Relaxed structures: Cu(111) on Al2O3(0001) (corundum structure)

The metal film is strained to fit the substrate, and the learned potential PET-MAD placed it. DFT then relaxed the substrate's upper half and the film's two nearest planes, with the rest of the film rigid.

The interface (32 Al, 52 Cu and 48 O atoms), relaxed in r2SCAN+rVV10:
132
Lattice="9.5042 0 0 -4.7521 8.2309 0 0 0 26.2228" pbc="T T F"
Al -0.002 2.741 5.5
Al 4.75 2.741 5.5
Al -2.378 6.857 5.5
Al 2.374 6.857 5.5
O 1.569 0.101 5.658
O 6.321 0.101 5.658
O 3.876 1.307 5.658
O 8.628 1.307 5.658
O 1.678 2.702 5.659
O 6.43 2.702 5.659
O -0.807 4.216 5.658
O 3.945 4.216 5.658
O 1.5 5.422 5.658
O 6.252 5.422 5.658
O -0.698 6.817 5.659
O 4.054 6.817 5.659
Al 2.375 4.114 6.536
Al 7.127 4.114 6.536
Al -0.002 8.229 6.536
Al 4.75 8.229 6.536
Al 2.375 1.37 6.803
Al 7.127 1.37 6.803
Al -0.001 5.486 6.803
Al 4.751 5.486 6.803
O 0.735 1.281 7.804
O 5.487 1.281 7.804
O -1.635 2.836 7.804
O 3.117 2.836 7.804
O 0.897 4.111 7.804
O 5.649 4.111 7.804
O -1.641 5.396 7.804
O 3.111 5.396 7.804
O -4.011 6.952 7.804
O 0.742 6.952 7.804
O -1.479 8.226 7.804
O 3.273 8.226 7.804
Al 0 2.744 8.661
Al 4.752 2.744 8.661
Al -2.376 6.859 8.661
Al 2.376 6.859 8.661
Al 9.503 -0.001 9.129
Al -2.375 4.118 9.13
Al 2.373 4.116 9.129
Al 0.002 8.228 9.129
O -0.737 1.465 10.001
O 4.021 1.464 9.993
O 1.476 2.735 9.987
O 6.229 2.748 10.001
O -0.732 4.015 9.978
O 4.013 4.022 9.994
O -3.129 5.582 9.992
O 1.639 5.59 9.98
O -0.911 6.854 9.973
O 3.851 6.861 10.006
O -3.119 8.132 10
O 1.646 8.147 9.991
Al 2.382 1.366 10.964
Al 7.133 1.379 10.97
Al -0.004 5.49 10.951
Al 4.741 5.482 10.971
Al 4.75 2.742 11.24
Al 0.012 2.752 11.237
Al -2.375 6.845 11.237
Al 2.36 6.865 11.242
O 3.081 0.021 12.131
O 0.882 1.428 12.142
O 3.18 2.634 12.129
O 0.711 4.168 12.115
O -1.511 5.525 12.103
O 0.783 6.781 12.107
O 7.827 0.044 12.156
O 5.637 1.45 12.162
O 7.953 2.655 12.153
O 5.431 4.151 12.158
O 3.221 5.555 12.155
O 5.552 6.744 12.166
Al 0.004 0 12.523
Al 4.749 0.014 12.573
Al 2.376 4.102 12.567
Al 7.118 4.113 12.57
Cu 6.203 2.06 14.531
Cu 4.566 4.09 14.549
Cu 0.076 5.295 14.509
Cu 5.276 6.631 14.539
Cu 8.042 0.207 14.598
Cu 1.103 1.002 14.616
Cu 3.656 1.581 14.622
Cu -0.813 2.793 14.553
Cu 2.7 5.88 14.57
Cu -1.713 7.306 14.597
Cu 0.79 7.789 14.825
Cu 1.88 3.455 14.851
Cu -2.454 4.739 14.875
Cu 4.053 0.109 16.624
Cu 6.663 0.694 16.623
Cu -0.327 1.332 16.569
Cu 2.238 1.922 16.648
Cu 4.819 2.605 16.571
Cu 7.328 3.141 16.611
Cu 0.311 3.847 16.596
Cu 3.074 4.498 16.616
Cu 5.511 5.176 16.625
Cu -1.318 5.845 16.617
Cu 1.218 6.282 16.602
Cu 3.725 7.02 16.558
Cu -3.226 7.659 16.562
Cu 2.622 0.482 18.583
Cu 5.181 1.115 18.583
Cu 7.739 1.748 18.583
Cu 0.794 2.381 18.583
Cu 3.353 3.015 18.583
Cu 5.912 3.648 18.583
Cu -1.034 4.281 18.583
Cu 1.525 4.914 18.583
Cu 4.084 5.547 18.583
Cu -2.862 6.18 18.583
Cu -0.303 6.813 18.583
Cu 2.256 7.447 18.583
Cu 4.815 8.08 18.583
Cu 8.105 0.271 20.639
Cu 1.16 0.904 20.639
Cu 3.718 1.537 20.639
Cu 6.277 2.17 20.639
Cu -0.668 2.803 20.639
Cu 1.891 3.437 20.639
Cu 4.449 4.07 20.639
Cu -2.496 4.703 20.639
Cu 0.063 5.336 20.639
Cu 2.622 5.969 20.639
Cu 5.181 6.602 20.639
Cu -1.765 7.235 20.639
Cu 0.794 7.869 20.639

The substrate's slab alone (32 Al and 48 O atoms), relaxed in r2SCAN+rVV10:
80
Lattice="9.5042 0 0 -4.7521 8.2309 0 0 0 26.2228" pbc="T T F"
Al -0.002 2.741 5.5
Al 4.75 2.741 5.5
Al -2.378 6.857 5.5
Al 2.374 6.857 5.5
O 1.569 0.101 5.658
O 6.321 0.101 5.658
O 3.876 1.307 5.658
O 8.628 1.307 5.658
O 1.678 2.702 5.659
O 6.43 2.702 5.659
O -0.807 4.216 5.658
O 3.945 4.216 5.658
O 1.5 5.422 5.658
O 6.252 5.422 5.658
O -0.698 6.817 5.659
O 4.054 6.817 5.659
Al 2.375 4.114 6.536
Al 7.127 4.114 6.536
Al -0.002 8.229 6.536
Al 4.75 8.229 6.536
Al 2.375 1.37 6.803
Al 7.127 1.37 6.803
Al -0.001 5.486 6.803
Al 4.751 5.486 6.803
O 0.735 1.281 7.804
O 5.487 1.281 7.804
O -1.635 2.836 7.804
O 3.117 2.836 7.804
O 0.897 4.111 7.804
O 5.649 4.111 7.804
O -1.641 5.396 7.804
O 3.111 5.396 7.804
O -4.011 6.952 7.804
O 0.742 6.952 7.804
O -1.479 8.226 7.804
O 3.273 8.226 7.804
Al 0 2.744 8.661
Al 4.752 2.744 8.661
Al -2.376 6.859 8.661
Al 2.376 6.859 8.661
Al 0 -0.001 9.115
Al 4.752 -0.001 9.115
Al -2.376 4.115 9.115
Al 2.376 4.115 9.115
O -0.735 1.46 9.988
O 4.017 1.46 9.988
O 1.478 2.749 9.988
O 6.23 2.749 9.988
O -0.745 4.021 9.988
O 4.007 4.021 9.988
O -3.111 5.575 9.988
O 1.641 5.575 9.988
O -0.898 6.864 9.988
O 3.854 6.864 9.988
O -3.121 8.136 9.988
O 1.631 8.136 9.988
Al 2.375 1.371 10.989
Al 7.127 1.371 10.989
Al -0.001 5.486 10.989
Al 4.751 5.486 10.989
Al -0.001 2.743 11.26
Al 4.751 2.743 11.26
Al -2.377 6.858 11.26
Al 2.375 6.858 11.26
O 3.071 0.039 12.133
O 7.823 0.039 12.133
O 0.874 1.434 12.133
O 5.626 1.434 12.133
O 3.18 2.639 12.133
O 7.932 2.639 12.133
O 0.695 4.155 12.133
O 5.447 4.155 12.133
O -1.502 5.549 12.133
O 3.25 5.549 12.133
O 0.804 6.754 12.133
O 5.556 6.754 12.133
Al 2.375 4.114 12.281
Al 7.127 4.114 12.281
Al -0.001 8.23 12.281
Al 4.751 8.23 12.281

The strained film alone (52 Cu atoms), relaxed in r2SCAN+rVV10:
52
Lattice="9.5042 0 0 -4.7521 8.2309 0 0 0 26.2228" pbc="T T F"
Cu 8.108 0.261 14.687
Cu 1.162 0.894 14.687
Cu 3.721 1.527 14.687
Cu 6.28 2.16 14.687
Cu -0.666 2.793 14.687
Cu 1.893 3.427 14.687
Cu 4.452 4.06 14.687
Cu -2.493 4.693 14.687
Cu 0.066 5.326 14.687
Cu 2.624 5.959 14.687
Cu 5.183 6.592 14.687
Cu -1.762 7.225 14.687
Cu 0.797 7.859 14.687
Cu 4.086 0.051 16.651
Cu 6.645 0.684 16.651
Cu -0.301 1.317 16.651
Cu 2.258 1.95 16.651
Cu 4.817 2.583 16.651
Cu 7.376 3.216 16.651
Cu 0.43 3.85 16.651
Cu 2.989 4.483 16.651
Cu 5.548 5.116 16.651
Cu -1.397 5.749 16.651
Cu 1.162 6.382 16.651
Cu 3.72 7.015 16.651
Cu -3.225 7.648 16.651
Cu 2.623 0.475 18.639
Cu 5.182 1.109 18.639
Cu 7.741 1.742 18.639
Cu 0.796 2.375 18.639
Cu 3.354 3.008 18.639
Cu 5.913 3.641 18.639
Cu -1.032 4.274 18.639
Cu 1.527 4.907 18.639
Cu 4.086 5.541 18.639
Cu -2.86 6.174 18.639
Cu -0.301 6.807 18.639
Cu 2.258 7.44 18.639
Cu 4.817 8.073 18.639
Cu 8.107 0.264 20.695
Cu 1.161 0.898 20.695
Cu 3.72 1.531 20.695
Cu 6.279 2.164 20.695
Cu -0.667 2.797 20.695
Cu 1.892 3.43 20.695
Cu 4.451 4.063 20.695
Cu -2.494 4.696 20.695
Cu 0.065 5.33 20.695
Cu 2.623 5.963 20.695
Cu 5.182 6.596 20.695
Cu -1.763 7.229 20.695
Cu 0.796 7.862 20.695
